Relaxed structures from a DFT study of As on Al's site at the I2 stacking fault on (0001) in AlN (P63mc)

They can include metastable forms and reference structures, such as a clean host or a free molecule. Learned potentials proposed many of the starting structures, and made any amorphous part.

A guest at one site (Al119AsN120), relaxed in r2SCAN:
240
Lattice="9.3213 -5.3817 0 0 10.7633 0 -1.5536 -0.8969 24.9637" pbc="T T T"
N 4.661 -2.689 1.879
N 7.769 -2.689 1.878
N 0.001 0.002 1.879
N 3.107 0.003 1.868
N 6.215 0.003 1.867
N 1.556 2.691 1.868
N 4.661 2.692 1.861
N 7.767 2.691 1.867
N 0.001 5.383 1.879
N 3.11 5.383 1.867
N 6.213 5.383 1.867
N 1.554 8.074 1.878
Al 6.215 -3.589 2.458
Al 1.556 -0.894 2.459
Al 4.661 -0.893 2.454
Al 7.767 -0.894 2.459
Al 0.003 1.796 2.459
Al 3.11 1.796 2.453
Al 6.213 1.796 2.453
Al 1.557 4.485 2.454
Al 4.661 4.484 2.453
Al 7.766 4.485 2.454
Al -0.002 7.178 2.458
Al 3.108 7.175 2.459
N 6.215 -3.588 4.354
N 1.555 -0.895 4.356
N 4.662 -0.895 4.353
N 7.768 -0.895 4.355
N 0.001 1.796 4.356
N 3.109 1.796 4.353
N 6.214 1.796 4.352
N 1.555 4.486 4.353
N 4.661 4.486 4.352
N 7.767 4.485 4.352
N 0 7.178 4.354
N 3.107 7.176 4.355
Al 4.662 -2.69 4.938
Al 7.767 -2.689 4.94
Al -0.001 0.001 4.938
Al 3.108 0.001 4.939
Al 6.215 0.002 4.939
Al 1.554 2.693 4.939
Al 4.662 2.693 4.938
Al 7.768 2.692 4.939
Al 0.001 5.384 4.938
Al 3.108 5.383 4.939
Al 6.215 5.383 4.939
Al 1.554 8.073 4.94
N 4.662 -2.69 6.836
N 7.767 -2.69 6.837
N -0.002 0 6.836
N 3.108 0 6.837
N 6.217 0.001 6.837
N 1.553 2.693 6.837
N 4.663 2.693 6.837
N 7.769 2.692 6.836
N 0 5.385 6.836
N 3.108 5.386 6.837
N 6.215 5.384 6.836
N 1.553 8.073 6.837
Al 6.215 -3.586 7.427
Al 1.551 -0.897 7.419
Al 4.664 -0.897 7.42
Al 7.771 -0.897 7.423
Al -0.003 1.794 7.419
Al 3.108 1.796 7.416
Al 6.218 1.794 7.42
Al 1.554 4.49 7.42
Al 4.662 4.489 7.42
Al 7.765 4.484 7.423
Al 0 7.177 7.427
Al 3.108 7.181 7.423
N 6.215 -3.586 9.328
N 1.549 -0.897 9.317
N 4.666 -0.897 9.317
N 7.776 -0.9 9.321
N -0.004 1.792 9.317
N 3.108 1.796 9.312
N 6.219 1.792 9.317
N 1.555 4.492 9.317
N 4.66 4.492 9.317
N 7.76 4.482 9.322
N 0 7.177 9.328
N 3.108 7.186 9.321
Al 4.662 -2.687 9.917
Al 7.769 -2.691 9.917
Al -0.009 -0.004 9.899
Al 3.108 -0.004 9.886
Al 6.224 -0.004 9.9
Al 1.549 2.695 9.886
Al 4.666 2.695 9.886
Al 7.767 2.69 9.917
Al 0.003 5.383 9.917
Al 3.108 5.394 9.899
Al 6.212 5.383 9.917
Al 1.553 8.076 9.917
N 4.662 -2.686 11.832
N 7.77 -2.691 11.832
N -0.011 -0.005 11.809
N 3.108 -0.004 11.794
N 6.226 -0.005 11.809
N 1.549 2.695 11.794
N 4.666 2.695 11.794
N 7.766 2.69 11.832
N 0.003 5.382 11.832
N 3.108 5.396 11.809
N 6.212 5.382 11.832
N 1.553 8.077 11.832
Al 1.549 0.895 12.35
Al 4.666 0.895 12.35
Al 3.108 3.596 12.35
Al 7.767 -4.485 12.435
Al 3.108 -1.79 12.432
Al 6.217 -1.792 12.435
Al 7.769 0.896 12.435
Al 0.003 3.588 12.432
Al 6.212 3.588 12.432
Al 1.555 6.282 12.435
Al 4.66 6.282 12.435
Al -0.002 8.971 12.435
N 1.542 0.891 14.245
N 4.673 0.892 14.245
N 3.108 3.603 14.245
N 7.773 -4.486 14.348
N 3.108 -1.784 14.348
N 6.215 -1.787 14.348
N 7.763 0.895 14.348
N 0.008 3.585 14.348
N 6.207 3.585 14.348
N 1.559 6.278 14.348
N 4.656 6.278 14.348
N 0 8.977 14.348
Al 6.215 -3.586 14.963
Al 1.554 -0.907 14.97
Al 4.661 -0.907 14.97
Al 7.772 -0.898 14.97
Al -0.009 1.801 14.97
As 3.107 1.795 14.97
Al 6.225 1.801 14.97
Al 1.545 4.492 14.97
Al 4.671 4.492 14.97
Al 7.764 4.484 14.97
Al 0.001 7.177 14.963
Al 3.108 7.182 14.97
N 6.215 -3.586 16.853
N 1.553 -0.875 16.858
N 4.663 -0.875 16.858
N 7.778 -0.901 16.862
N 0.018 1.784 16.858
N 6.198 1.784 16.858
N 1.573 4.477 16.858
N 4.643 4.477 16.858
N 7.759 4.48 16.862
N 0.001 7.177 16.853
N 3.108 7.188 16.862
Al 7.768 -4.485 17.469
Al 3.108 -1.775 17.477
Al 6.217 -1.792 17.469
Al 7.769 0.897 17.469
Al 0.015 3.581 17.477
Al 6.2 3.581 17.477
Al 1.555 6.282 17.469
Al 4.66 6.282 17.469
Al -0.001 8.971 17.469
Al 1.53 0.884 17.6
Al 4.686 0.884 17.6
N 3.108 1.795 17.642
Al 3.108 3.617 17.6
N 7.752 -4.485 19.36
N 3.108 -1.788 19.37
N 6.225 -1.806 19.36
N 7.785 0.897 19.36
N 0.005 3.587 19.37
N 6.211 3.587 19.37
N 1.547 6.295 19.36
N 4.668 6.295 19.36
N -0.009 8.957 19.36
N 1.449 0.838 19.477
N 4.767 0.838 19.478
N 3.108 3.711 19.478
Al 3.108 1.795 19.749
Al 6.215 -3.586 19.968
Al 1.537 -0.924 20.007
Al 4.678 -0.924 20.007
Al 7.768 -0.895 19.964
Al -0.032 1.795 20.007
Al 6.248 1.795 20.007
Al 1.538 4.515 20.007
Al 4.677 4.515 20.007
Al 7.769 4.487 19.964
Al 0.001 7.177 19.968
Al 3.108 7.176 19.964
N 3.108 1.795 21.792
N 6.215 -3.586 21.864
N 1.554 -0.919 21.89
N 4.662 -0.919 21.89
N 7.763 -0.892 21.86
N -0.02 1.807 21.89
N 6.236 1.807 21.89
N 1.534 4.498 21.89
N 4.682 4.498 21.89
N 7.774 4.49 21.86
N 0.001 7.177 21.864
N 3.108 7.17 21.86
Al 1.569 0.907 22.411
Al 4.646 0.907 22.411
Al 3.108 3.572 22.411
Al 7.764 -4.485 22.468
Al 3.108 -1.803 22.471
Al 6.218 -1.796 22.468
Al 7.773 0.897 22.468
Al -0.009 3.595 22.471
Al 6.224 3.595 22.471
Al 1.553 6.285 22.468
Al 4.663 6.285 22.468
Al -0.003 8.968 22.468
N 1.556 0.899 24.329
N 4.66 0.899 24.329
N 3.108 3.587 24.329
N 7.764 -4.487 24.36
N 3.108 -1.797 24.362
N 6.22 -1.794 24.36
N 7.773 0.895 24.36
N -0.003 3.591 24.362
N 6.219 3.592 24.362
N 1.555 6.285 24.36
N 4.661 6.285 24.36
N -0.004 8.969 24.36
Al 6.215 -3.586 24.948
Al 1.554 -0.89 24.931
Al 4.662 -0.89 24.93
Al 0.005 1.792 24.931
Al 3.108 1.795 24.919
Al 6.21 1.792 24.93
Al 1.559 4.484 24.93
Al 4.656 4.484 24.93
Al 0.001 7.177 24.948
Al 7.768 -6.278 24.95
Al 3.108 -3.585 24.95
Al -1.552 4.486 24.95

A guest at one site (Al119AsN120), relaxed in r2SCAN:
240
Lattice="9.3213 -5.3817 0 0 10.7633 0 -1.5536 -0.8969 24.9637" pbc="T T T"
N 4.66 -2.689 1.862
N 7.767 -2.69 1.862
N -0.001 0.001 1.861
N 3.107 0.001 1.863
N 6.213 0.001 1.863
N 1.553 2.692 1.863
N 4.66 2.692 1.864
N 7.766 2.692 1.863
N 0 5.382 1.862
N 3.107 5.382 1.863
N 6.213 5.382 1.863
N 1.553 8.073 1.862
Al 6.213 -3.587 2.459
Al 1.553 -0.896 2.46
Al 4.66 -0.896 2.461
Al 7.767 -0.896 2.46
Al -0.001 1.794 2.46
Al 3.106 1.795 2.461
Al 6.213 1.795 2.462
Al 1.553 4.485 2.461
Al 4.66 4.485 2.462
Al 7.767 4.486 2.461
Al -0.001 7.176 2.459
Al 3.107 7.176 2.46
N 6.213 -3.587 4.356
N 1.553 -0.896 4.356
N 4.66 -0.896 4.357
N 7.767 -0.896 4.356
N 0 1.795 4.356
N 3.106 1.795 4.357
N 6.213 1.795 4.357
N 1.553 4.485 4.357
N 4.66 4.485 4.357
N 7.767 4.486 4.357
N -0.001 7.176 4.356
N 3.106 7.176 4.356
Al 4.66 -2.69 4.954
Al 7.767 -2.69 4.953
Al 0 0.001 4.954
Al 3.106 0.001 4.955
Al 6.213 0.001 4.954
Al 1.553 2.691 4.955
Al 4.659 2.691 4.956
Al 7.767 2.691 4.954
Al 0 5.382 4.954
Al 3.106 5.382 4.954
Al 6.213 5.382 4.954
Al 1.553 8.074 4.953
N 4.66 -2.689 6.85
N 7.768 -2.691 6.849
N 7.766 2.691 6.85
N 0 5.382 6.85
N 6.213 5.382 6.85
N 1.553 8.074 6.849
N 0 0.001 6.85
N 3.106 0.002 6.851
N 6.213 0.001 6.85
N 1.554 2.691 6.851
N 4.659 2.691 6.852
N 3.106 5.382 6.85
Al 6.214 -3.587 7.447
Al 1.554 -0.895 7.448
Al 4.659 -0.895 7.448
Al 7.767 -0.896 7.446
Al 0.001 1.795 7.448
Al 6.212 1.795 7.449
Al 1.553 4.484 7.448
Al 4.659 4.484 7.449
Al 7.767 4.485 7.446
Al -0.001 7.176 7.447
Al 3.106 7.177 7.446
Al 3.106 1.795 7.454
N 6.214 -3.587 9.343
N 1.554 -0.894 9.345
N 4.659 -0.894 9.345
N 7.768 -0.897 9.341
N 0.002 1.795 9.345
N 6.211 1.795 9.345
N 1.554 4.483 9.345
N 4.659 4.483 9.345
N 7.766 4.485 9.341
N -0.001 7.176 9.343
N 3.106 7.178 9.341
N 3.106 1.795 9.355
Al 4.659 -2.689 9.939
Al 7.769 -2.69 9.939
Al -0.002 0 9.94
Al 6.215 0 9.94
Al 7.765 2.691 9.939
Al 0 5.381 9.939
Al 3.106 5.384 9.94
Al 6.213 5.381 9.939
Al 1.554 8.075 9.939
Al 3.106 0 9.952
Al 1.552 2.692 9.952
Al 4.661 2.692 9.952
N 4.66 -2.687 11.846
N 7.769 -2.692 11.846
N -0.006 -0.002 11.843
N 6.219 -0.002 11.843
N 7.765 2.69 11.846
N 0.002 5.381 11.846
N 3.106 5.389 11.843
N 6.211 5.381 11.846
N 1.552 8.076 11.846
N 3.106 -0.007 11.867
N 1.546 2.696 11.867
N 4.667 2.696 11.867
Al 7.762 -4.486 12.453
Al 3.106 -1.798 12.46
Al 6.217 -1.796 12.453
Al 1.547 0.894 12.474
Al 4.666 0.894 12.474
Al 7.772 0.896 12.453
Al -0.005 3.591 12.46
Al 3.106 3.595 12.474
Al 6.218 3.591 12.46
Al 1.552 6.284 12.453
Al 4.661 6.284 12.453
Al -0.005 8.967 12.453
N 7.73 -4.491 14.359
N 3.106 -1.794 14.373
N 6.238 -1.821 14.359
N 1.348 0.779 14.403
N 4.865 0.779 14.403
N 7.804 0.89 14.359
N -0.002 3.589 14.373
N 6.215 3.589 14.373
N 3.106 3.826 14.403
N 1.541 6.315 14.359
N 4.672 6.315 14.359
N -0.026 8.942 14.359
As 3.106 1.795 14.622
Al 6.214 -3.587 14.972
Al 1.52 -0.962 14.99
Al 4.693 -0.962 14.99
Al 7.761 -0.893 14.969
Al -0.075 1.799 14.99
Al 6.287 1.799 14.99
Al 1.512 4.548 14.99
Al 4.701 4.548 14.99
Al 7.773 4.489 14.969
Al -0.001 7.176 14.972
Al 3.106 7.17 14.969
N 3.106 1.795 16.666
N 6.213 -3.587 16.872
N 1.552 -0.918 16.875
N 4.661 -0.918 16.875
N 7.76 -0.892 16.868
N -0.02 1.805 16.875
N 6.233 1.805 16.875
N 1.534 4.497 16.875
N 4.679 4.497 16.875
N 7.774 4.489 16.868
N -0.001 7.176 16.872
N 3.106 7.169 16.868
Al 1.544 0.892 17.388
Al 4.669 0.892 17.388
Al 3.106 3.599 17.388
Al 7.761 -4.486 17.47
Al 3.106 -1.805 17.466
Al 6.218 -1.798 17.471
Al 7.773 0.896 17.47
Al -0.011 3.594 17.466
Al 6.224 3.594 17.466
Al 1.551 6.286 17.47
Al 4.661 6.286 17.471
Al -0.006 8.966 17.471
N 1.566 0.905 19.301
N 4.647 0.905 19.301
N 3.106 3.574 19.3
N 7.767 -4.485 19.362
N 3.106 -1.797 19.357
N 6.215 -1.793 19.362
N 7.767 0.896 19.362
N -0.004 3.59 19.357
N 6.216 3.59 19.357
N 1.554 6.28 19.362
N 4.659 6.28 19.362
N -0.002 8.971 19.362
Al 1.556 -0.889 19.933
Al 4.657 -0.889 19.933
Al 0.007 1.793 19.933
Al 3.106 1.795 19.931
Al 6.206 1.793 19.933
Al 1.558 4.479 19.933
Al 4.655 4.479 19.933
Al 6.213 -3.587 19.957
Al 7.768 -0.897 19.956
Al 7.766 4.485 19.956
Al -0.001 7.176 19.957
Al 3.106 7.177 19.956
N 6.213 -3.587 21.849
N 1.553 -0.89 21.832
N 4.66 -0.89 21.832
N 7.768 -0.897 21.848
N 0.005 1.792 21.832
N 3.106 1.795 21.827
N 6.208 1.792 21.832
N 1.558 4.482 21.832
N 4.655 4.482 21.832
N 7.766 4.485 21.848
N -0.001 7.176 21.849
N 3.106 7.178 21.848
Al 7.77 -4.483 22.438
Al 3.106 -1.789 22.433
Al 6.211 -1.791 22.438
Al 1.555 0.899 22.437
Al 4.658 0.899 22.437
Al 7.764 0.899 22.438
Al 0.003 3.586 22.433
Al 3.106 3.586 22.437
Al 6.21 3.586 22.433
Al 1.554 6.276 22.438
Al 4.659 6.276 22.438
Al 0.002 8.972 22.438
N 7.769 -4.483 24.334
N 3.106 -1.792 24.331
N 6.211 -1.792 24.334
N 1.554 0.899 24.332
N 4.658 0.899 24.332
N 7.765 0.899 24.334
N 0.001 3.588 24.331
N 3.106 3.587 24.332
N 6.212 3.588 24.331
N 1.553 6.277 24.334
N 4.66 6.277 24.334
N 0.001 8.971 24.334
Al 6.214 -3.587 24.929
Al 1.554 -0.895 24.931
Al 4.659 -0.895 24.931
Al 7.767 -0.896 24.928
Al 0 1.795 24.931
Al 3.106 1.795 24.933
Al 6.212 1.795 24.931
Al 1.553 4.484 24.931
Al 4.66 4.484 24.931
Al 7.767 4.485 24.928
Al -0.001 7.176 24.929
Al 3.106 7.176 24.928

A guest at one site (Al119AsN120), relaxed in r2SCAN:
240
Lattice="9.3213 -5.3817 0 0 10.7633 0 -1.5536 -0.8969 24.9637" pbc="T T T"
N 7.75 -2.684 1.845
N -0.008 -0.01 1.847
N -0.017 5.391 1.845
N 3.11 5.391 1.847
N 4.651 -2.686 1.862
N 3.099 0.007 1.874
N 6.208 0.002 1.864
N 1.541 2.696 1.859
N 4.649 2.691 1.874
N 7.757 2.693 1.862
N 6.207 5.383 1.862
N 1.547 8.075 1.862
Al -0.025 1.788 2.426
Al 1.545 4.506 2.426
Al 6.205 -3.584 2.457
Al 1.543 -0.895 2.458
Al 4.657 -0.895 2.459
Al 7.763 -0.896 2.458
Al 3.088 1.803 2.472
Al 6.208 1.793 2.459
Al 4.652 4.49 2.458
Al 7.76 4.486 2.458
Al -0.009 7.178 2.457
Al 3.1 7.179 2.458
N 6.196 -3.587 4.35
N -0.051 1.771 4.292
N 1.546 4.537 4.292
N -0.011 7.188 4.35
N 1.548 -0.891 4.359
N 4.657 -0.893 4.357
N 7.764 -0.897 4.357
N 3.071 1.813 4.388
N 6.207 1.792 4.357
N 4.651 4.483 4.36
N 7.756 4.486 4.356
N 3.099 7.182 4.356
Al -0.011 0.011 4.94
Al 3.103 0.003 4.933
Al 1.455 2.746 4.892
Al 4.654 2.69 4.933
Al 3.09 5.382 4.94
Al 6.205 5.386 4.948
Al 1.543 8.075 4.948
Al 4.651 -2.692 4.952
Al 7.757 -2.693 4.959
Al 6.214 -0.002 4.955
Al 7.762 2.697 4.952
Al -0.005 5.389 4.959
N 1.091 2.956 6.638
N 0.003 0.018 6.847
N 3.091 5.367 6.847
N 4.635 -2.714 6.851
N 7.651 -2.698 6.854
N 3.164 -0.077 6.856
N 6.217 -0.004 6.856
N 4.753 2.677 6.857
N 7.773 2.722 6.851
N 6.199 5.371 6.851
N -0.054 5.484 6.854
N 1.553 8.088 6.851
Al 7.778 -0.905 7.429
Al -0.085 1.834 7.412
Al 1.475 4.535 7.412
Al 7.765 4.501 7.444
Al 3.09 7.167 7.444
Al 6.167 -3.609 7.455
Al 1.543 -0.897 7.454
Al 4.711 -0.945 7.466
As 3.094 1.799 7.469
Al 6.279 1.772 7.466
Al 4.653 4.491 7.454
Al -0.007 7.224 7.455
N 1.576 -0.898 9.35
N 7.785 -0.909 9.338
N 0.018 1.789 9.327
N 1.565 4.468 9.327
N 4.671 4.463 9.35
N 7.783 4.483 9.346
N 3.114 7.161 9.346
N 6.217 -3.609 9.355
N 4.689 -0.926 9.358
N 6.252 1.781 9.358
N 0.018 7.18 9.355
N 3.192 1.743 9.46
Al 7.778 -2.701 9.931
Al 0.016 0.001 9.935
Al 6.24 -0.017 9.948
Al 1.561 2.684 9.941
Al 0.013 5.375 9.931
Al 3.112 5.364 9.935
Al 6.227 5.369 9.948
Al 1.569 8.065 9.948
Al 4.672 -2.718 9.954
Al 3.143 -0.06 9.987
Al 4.729 2.687 9.987
Al 7.795 2.692 9.954
N 7.782 -2.702 11.844
N 0.017 -0.007 11.847
N 1.573 2.678 11.846
N 0.015 5.372 11.844
N 3.119 5.367 11.847
N 4.673 -2.707 11.86
N 3.125 -0.025 11.88
N 6.231 -0.011 11.855
N 4.69 2.685 11.88
N 7.786 2.686 11.859
N 6.229 5.369 11.856
N 1.57 8.063 11.856
Al 7.783 -4.493 12.457
Al 3.122 -1.816 12.479
Al 6.229 -1.807 12.459
Al 1.569 0.885 12.463
Al 4.68 0.884 12.471
Al 7.785 0.888 12.459
Al 0.013 3.578 12.452
Al 3.124 3.578 12.463
Al 6.239 3.583 12.479
Al 1.567 6.267 12.456
Al 4.673 6.262 12.462
Al 0.018 8.964 12.462
N 7.78 -4.493 14.364
N 3.119 -1.807 14.379
N 6.226 -1.804 14.366
N 1.565 0.889 14.368
N 4.674 0.887 14.374
N 7.781 0.889 14.366
N 0.012 3.579 14.36
N 3.118 3.578 14.368
N 6.23 3.581 14.379
N 1.565 6.269 14.364
N 4.671 6.267 14.368
N 0.014 8.963 14.368
Al 6.225 -3.598 14.973
Al 1.566 -0.905 14.977
Al 4.673 -0.907 14.978
Al 7.779 -0.906 14.971
Al 0.011 1.787 14.972
Al 3.119 1.785 14.976
Al 6.228 1.785 14.978
Al 1.563 4.476 14.972
Al 4.672 4.475 14.977
Al 7.783 4.479 14.978
Al 0.012 7.168 14.973
Al 3.118 7.162 14.978
N 6.222 -3.595 16.867
N 1.562 -0.903 16.869
N 4.669 -0.904 16.87
N 7.776 -0.904 16.865
N 0.008 1.788 16.866
N 3.115 1.787 16.868
N 6.223 1.787 16.87
N 1.561 4.478 16.866
N 4.668 4.477 16.87
N 7.777 4.48 16.87
N 0.008 7.169 16.866
N 3.115 7.167 16.87
Al 7.776 -4.49 17.463
Al 3.115 -1.801 17.462
Al 6.222 -1.801 17.463
Al 1.561 0.891 17.463
Al 4.668 0.89 17.463
Al 7.776 0.89 17.462
Al 0.007 3.581 17.462
Al 3.114 3.581 17.463
Al 6.223 3.582 17.463
Al 1.56 6.271 17.463
Al 4.668 6.272 17.464
Al 0.008 8.963 17.464
N 7.772 -4.489 19.357
N 3.111 -1.798 19.356
N 6.218 -1.798 19.357
N 1.557 0.893 19.356
N 4.664 0.893 19.356
N 7.772 0.893 19.356
N 0.004 3.583 19.356
N 3.11 3.583 19.356
N 6.218 3.584 19.356
N 1.557 6.274 19.356
N 4.665 6.275 19.356
N 0.004 8.965 19.357
Al 6.218 -3.592 19.952
Al 1.557 -0.901 19.952
Al 4.663 -0.901 19.951
Al 7.771 -0.901 19.951
Al 0.004 1.79 19.953
Al 3.11 1.79 19.952
Al 6.217 1.79 19.951
Al 1.557 4.481 19.952
Al 4.664 4.48 19.951
Al 7.771 4.481 19.952
Al 0.003 7.172 19.951
Al 3.11 7.172 19.951
N 6.213 -3.59 21.845
N 1.554 -0.898 21.845
N 4.659 -0.898 21.845
N 7.768 -0.898 21.845
N 0 1.792 21.846
N 3.106 1.791 21.845
N 6.212 1.791 21.844
N 1.554 4.483 21.846
N 4.66 4.482 21.843
N 7.768 4.482 21.846
N 0 7.174 21.844
N 3.106 7.175 21.844
Al 7.767 -4.486 22.44
Al 3.106 -1.795 22.443
Al 6.212 -1.795 22.437
Al 1.553 0.895 22.443
Al 4.659 0.895 22.443
Al 7.767 0.897 22.439
Al -0.001 3.587 22.441
Al 3.107 3.585 22.441
Al 6.212 3.585 22.439
Al 1.553 6.278 22.439
Al 4.658 6.276 22.439
Al 0.001 8.968 22.441
N 7.762 -4.485 24.334
N 3.102 -1.792 24.338
N 6.207 -1.792 24.327
N 1.55 0.897 24.337
N 4.655 0.898 24.338
N 7.763 0.901 24.331
N -0.004 3.59 24.334
N 3.105 3.585 24.334
N 6.208 3.587 24.331
N 1.549 6.282 24.331
N 4.653 6.277 24.331
N 0 8.97 24.334
Al 6.204 -3.585 24.921
Al 1.549 -0.894 24.937
Al 4.657 -0.897 24.932
Al 7.758 -0.893 24.922
Al -0.005 1.795 24.929
Al 3.101 1.794 24.937
Al 6.209 1.795 24.931
Al 1.553 4.488 24.923
Al 4.656 4.485 24.931
Al 7.763 4.48 24.923
Al -0.004 7.176 24.931
Al 3.101 7.177 24.931

A guest at one site (Al119AsN120), relaxed in r2SCAN:
240
Lattice="9.3213 -5.3817 0 0 10.7633 0 -1.5536 -0.8969 24.9637" pbc="T T T"
N 6.222 -0.009 1.845
N 7.785 2.698 1.843
N 3.104 5.391 1.845
N 6.23 5.392 1.843
N 4.667 -2.688 1.86
N 7.778 -2.688 1.86
N 0.006 0.002 1.862
N 3.114 0.008 1.872
N 1.565 2.692 1.872
N 4.672 2.697 1.857
N 0.006 5.384 1.86
N 1.562 8.078 1.86
Al 6.238 1.788 2.424
Al 4.669 4.507 2.424
Al 6.223 -3.584 2.455
Al 1.557 -0.894 2.457
Al 4.67 -0.894 2.456
Al 7.775 -0.895 2.456
Al 0.005 1.794 2.457
Al 3.125 1.803 2.47
Al 1.561 4.49 2.456
Al 7.771 4.486 2.456
Al 0.008 7.18 2.455
Al 3.113 7.179 2.456
N 6.225 -3.575 4.348
N 6.265 1.772 4.29
N 4.668 4.538 4.29
N 0.017 7.177 4.348
N 1.556 -0.892 4.355
N 4.665 -0.89 4.357
N 7.779 -0.895 4.354
N 0.007 1.793 4.355
N 3.142 1.813 4.386
N 1.562 4.484 4.357
N 7.771 4.486 4.355
N 3.115 7.183 4.354
Al 4.67 -2.687 4.946
Al 7.773 -2.684 4.95
Al 3.111 0.004 4.931
Al 6.224 0.012 4.938
Al 1.56 2.691 4.931
Al 4.759 2.747 4.89
Al 0.009 5.387 4.946
Al 3.123 5.383 4.938
Al 1.563 8.072 4.95
Al 0 -0.001 4.953
Al 7.778 2.69 4.957
Al 6.219 5.39 4.957
N 5.123 2.957 6.635
N 4.66 -2.675 6.849
N 7.762 -2.659 6.849
N 6.211 0.019 6.845
N 0.015 5.372 6.849
N 3.122 5.368 6.845
N 1.579 8.05 6.849
N 3.05 -0.076 6.854
N -0.004 -0.003 6.854
N 1.46 2.678 6.854
N 7.884 2.684 6.852
N 6.268 5.484 6.852
Al 7.77 -0.88 7.442
Al 6.298 1.835 7.41
Al 4.739 4.536 7.41
Al 7.757 4.478 7.427
Al 3.124 7.167 7.442
Al 6.22 -3.539 7.453
Al 1.503 -0.944 7.463
Al 4.671 -0.896 7.452
Al -0.066 1.772 7.463
As 3.119 1.8 7.467
Al 1.56 4.491 7.452
Al 0.046 7.155 7.453
N 4.637 -0.898 9.348
N 7.752 -0.898 9.344
N 6.195 1.79 9.325
N 1.542 4.464 9.348
N 4.648 4.469 9.325
N 7.75 4.474 9.336
N 3.099 7.161 9.344
N 6.196 -3.582 9.353
N 1.525 -0.925 9.356
N -0.038 1.782 9.356
N -0.004 7.155 9.353
N 3.022 1.744 9.458
Al 4.644 -2.698 9.946
Al -0.026 -0.016 9.946
Al 6.198 0.002 9.933
Al 4.652 2.685 9.938
Al 7.756 2.681 9.928
Al -0.014 5.37 9.946
Al 3.101 5.365 9.933
Al 6.201 5.375 9.928
Al 7.74 -2.689 9.952
Al 3.071 -0.06 9.985
Al 1.485 2.688 9.985
Al 1.542 8.046 9.952
N 6.197 -0.006 11.845
N 4.641 2.679 11.844
N 7.753 2.681 11.841
N 3.094 5.368 11.845
N 6.199 5.372 11.841
N 4.643 -2.7 11.854
N 7.748 -2.695 11.857
N -0.017 -0.011 11.853
N 3.088 -0.025 11.878
N 1.524 2.686 11.878
N -0.016 5.37 11.854
N 1.541 8.057 11.857
Al 7.75 -4.493 12.457
Al 3.091 -1.815 12.477
Al 6.195 -1.799 12.46
Al 1.534 0.885 12.469
Al 4.645 0.885 12.461
Al 7.752 0.889 12.454
Al -0.026 3.583 12.477
Al 3.09 3.578 12.461
Al 6.2 3.579 12.45
Al 1.541 6.263 12.46
Al 4.647 6.267 12.454
Al -0.015 8.957 12.457
N 7.754 -4.492 14.363
N 3.094 -1.806 14.377
N 6.2 -1.799 14.366
N 1.539 0.888 14.372
N 4.648 0.89 14.366
N 7.755 0.89 14.362
N -0.017 3.581 14.377
N 3.095 3.579 14.366
N 6.202 3.58 14.358
N 1.542 6.267 14.366
N 4.649 6.27 14.362
N -0.012 8.96 14.363
Al 6.201 -3.594 14.97
Al 1.54 -0.907 14.976
Al 4.648 -0.904 14.975
Al 7.752 -0.902 14.976
Al -0.014 1.786 14.976
Al 3.095 1.786 14.974
Al 6.203 1.788 14.97
Al 1.542 4.476 14.975
Al 4.65 4.476 14.97
Al 7.755 4.477 14.969
Al -0.011 7.166 14.97
Al 3.096 7.163 14.976
N 6.205 -3.593 16.864
N 1.544 -0.903 16.868
N 4.652 -0.902 16.867
N 7.758 -0.901 16.868
N -0.009 1.788 16.868
N 3.099 1.788 16.867
N 6.206 1.789 16.864
N 1.545 4.478 16.867
N 4.653 4.479 16.864
N 7.759 4.479 16.863
N -0.008 7.169 16.864
N 3.099 7.168 16.868
Al 7.759 -4.491 17.46
Al 3.099 -1.8 17.461
Al 6.205 -1.799 17.462
Al 1.545 0.891 17.461
Al 4.653 0.892 17.461
Al 7.759 0.892 17.461
Al -0.009 3.582 17.461
Al 3.1 3.582 17.461
Al 6.206 3.582 17.46
Al 1.545 6.272 17.462
Al 4.653 6.272 17.461
Al -0.009 8.963 17.46
N 7.763 -4.489 19.353
N 3.102 -1.797 19.354
N 6.209 -1.798 19.355
N 1.549 0.894 19.355
N 4.656 0.894 19.355
N 7.763 0.894 19.354
N -0.004 3.584 19.354
N 3.103 3.584 19.355
N 6.21 3.585 19.354
N 1.549 6.275 19.355
N 4.657 6.275 19.354
N -0.005 8.966 19.353
Al 6.211 -3.592 19.95
Al 1.549 -0.9 19.95
Al 4.656 -0.9 19.95
Al 7.764 -0.9 19.949
Al -0.004 1.79 19.95
Al 6.21 1.791 19.949
Al 1.549 4.481 19.95
Al 4.657 4.482 19.949
Al 7.764 4.482 19.95
Al -0.004 7.173 19.95
Al 3.103 7.172 19.949
Al 3.103 1.791 19.95
N 6.215 -3.589 21.843
N 1.553 -0.898 21.843
N 4.66 -0.899 21.844
N 7.768 -0.898 21.841
N 0 1.792 21.843
N 3.106 1.793 21.844
N 6.214 1.792 21.843
N 1.553 4.484 21.844
N 4.66 4.484 21.843
N 7.769 4.485 21.843
N 0 7.176 21.843
N 3.107 7.175 21.841
Al 7.769 -4.486 22.441
Al 3.105 -1.795 22.439
Al 6.216 -1.795 22.437
Al 1.553 0.896 22.44
Al 4.661 0.896 22.438
Al 7.77 0.895 22.437
Al -0.001 3.585 22.439
Al 3.107 3.587 22.438
Al 6.216 3.588 22.435
Al 1.554 6.279 22.437
Al 4.661 6.28 22.437
Al 0.001 8.969 22.441
N 7.773 -4.483 24.336
N 3.107 -1.793 24.332
N 6.22 -1.794 24.329
N 1.557 0.898 24.335
N 4.666 0.898 24.332
N 7.775 0.897 24.329
N 0.002 3.586 24.332
N 3.111 3.59 24.332
N 6.221 3.591 24.325
N 1.557 6.282 24.329
N 4.665 6.284 24.329
N 0.005 8.972 24.336
Al 3.111 -3.586 24.928
Al 6.219 -3.586 24.929
Al -1.55 -0.896 24.93
Al 1.558 -0.894 24.935
Al 4.665 -0.901 24.92
Al 0.006 1.794 24.935
Al 3.111 1.795 24.927
Al 6.223 1.798 24.919
Al -1.55 4.486 24.928
Al 1.553 4.489 24.92
Al 4.669 4.489 24.919
Al 0.005 7.177 24.929
